Relaxed crystal structures

PbCdF6 (R-3), relaxed in r2SCAN+rVV10:
{"group": "R-3", "cell": {"a": 5.165, "c": 15.401}, "sites": [["Pb", "3a", 0, 0, 0], ["Cd", "3b", 0, 0, 0.5], ["F", "18f", -0.0046, 0.3215, 0.0797]]}

CdPdF6 (R-3), relaxed in r2SCAN+rVV10:
{"group": "R-3", "cell": {"a": 5, "c": 14.429}, "sites": [["Pd", "3a", 0, 0, 0], ["Cd", "3b", 0, 0, 0.5], ["F", "18f", -0.0229, 0.298, 0.0777]]}

MgCd(BF4)F3 (R-3), relaxed in r2SCAN+rVV10:
{"group": "R-3", "cell": {"a": 5.091, "c": 31.101}, "sites": [["Cd", "6c", 0, 0, 0.0789], ["Mg", "6c", 0, 0, 0.3334], ["B", "6c", 0, 0, 0.2066], ["F", "6c", 0, 0, 0.1625], ["F", "18f", 0.3463, -0.0008, 0.0341], ["F", "18f", 0.4334, 0.3794, 0.1106]]}

MgCd(BF4)F3 (P-3), relaxed in r2SCAN+rVV10:
{"group": "P-3", "cell": {"a": 5.105, "c": 11.221}, "sites": [["Cd", "2c", 0, 0, 0.2133], ["Mg", "2d", "2/3", "1/3", 0.0007], ["B", "2d", "2/3", "1/3", 0.3705], ["F", "2d", "2/3", "1/3", 0.4897], ["F", "6g", 0.3525, -0.0016, 0.0951], ["F", "6g", 0.3997, 0.3175, 0.3228]]}

CdSiF6 (R-3), relaxed in r2SCAN+rVV10:
{"group": "R-3", "cell": {"a": 5.371, "c": 24.972}, "sites": [["Si", "6c", 0, 0, 0.0862], ["Cd", "6c", "2/3", "1/3", 0.1103], ["F", "18f", 0.2285, -0.045, 0.129], ["F", "18f", 0.2896, 0.2296, 0.0518]]}

MgSiF6 (R-3), relaxed in r2SCAN+rVV10:
{"group": "R-3", "cell": {"a": 4.977, "c": 26.822}, "sites": [["Si", "6c", 0, 0, 0.0836], ["Mg", "6c", "2/3", "1/3", 0.0841], ["F", "18f", 0.2879, 0.0146, 0.1194], ["F", "18f", 0.29, 0.2726, 0.048]]}

Mo2CdAs2 (R-3), relaxed in r2SCAN+rVV10:
{"group": "R-3", "cell": {"a": 15.36, "c": 4.483}, "sites": [["Cd", "9d", 0.5, 0, 0.5], ["Mo", "18f", 0.1088, 0.02, 0.2491], ["As", "18f", 0.1823, 0.2158, 0.2697]]}

CdNiF6 (R-3), relaxed in r2SCAN+rVV10:
{"group": "R-3", "cell": {"a": 5.43, "c": 25.819}, "sites": [["Ni", "6c", 0, 0, 0.0861], ["Cd", "6c", "1/3", "2/3", 0.0792], ["F", "18f", 0.2558, -0.0259, 0.1246], ["F", "18f", 0.2801, 0.2616, 0.047]]}

LiCdAlF6 (R-3), relaxed in r2SCAN+rVV10:
{"group": "R-3", "cell": {"a": 5.3, "c": 25.782}, "sites": [["Al", "6c", 0, 0, 0.0812], ["Cd", "6c", "1/3", "2/3", 0.0664], ["Li", "6c", "2/3", "1/3", 0.1435], ["F", "18f", 0.2699, -0.0171, 0.1237], ["F", "18f", 0.3016, 0.2625, 0.0446]]}

LiCdAlF6 (P312), relaxed in r2SCAN+rVV10:
{"group": "P312", "cell": {"a": 5.383, "c": 4.447}, "sites": [["Al", "1a", 0, 0, 0], ["Cd", "1c", "1/3", "2/3", 0], ["Li", "1e", "2/3", "1/3", 0], ["F", "6l", 0.2931, 0.0144, 0.2185]]}

Mg2CdF6 (R-3), relaxed in r2SCAN+rVV10:
{"group": "R-3", "cell": {"a": 5.534, "c": 12.626}, "sites": [["Cd", "3a", 0, 0, 0], ["Mg", "6c", 0, 0, 0.3358], ["F", "18f", 0.364, 0.0039, 0.0762]]}

CdZn2F6 (R-3), relaxed in r2SCAN+rVV10:
{"group": "R-3", "cell": {"a": 5.598, "c": 12.371}, "sites": [["Cd", "3a", 0, 0, 0], ["Zn", "6c", 0, 0, 0.3377], ["F", "18f", 0.3604, 0.0051, 0.0789]]}

CdPtF6 (R-3), relaxed in r2SCAN+rVV10:
{"group": "R-3", "cell": {"a": 5.015, "c": 14.635}, "sites": [["Pt", "3a", 0, 0, 0], ["Cd", "3b", 0, 0, 0.5], ["F", "18f", -0.0219, 0.301, 0.0782]]}

Mg2CdF6 (R-3), relaxed in r2SCAN+rVV10:
{"group": "R-3", "cell": {"a": 5.446, "c": 24.662}, "sites": [["Mg", "6c", 0, 0, 0.0761], ["Mg", "6c", 0, 0, 0.4122], ["Cd", "6c", 0, 0, 0.2213], ["F", "18f", 0.0024, 0.3265, 0.2854], ["F", "18f", 0.0126, 0.4001, 0.792]]}
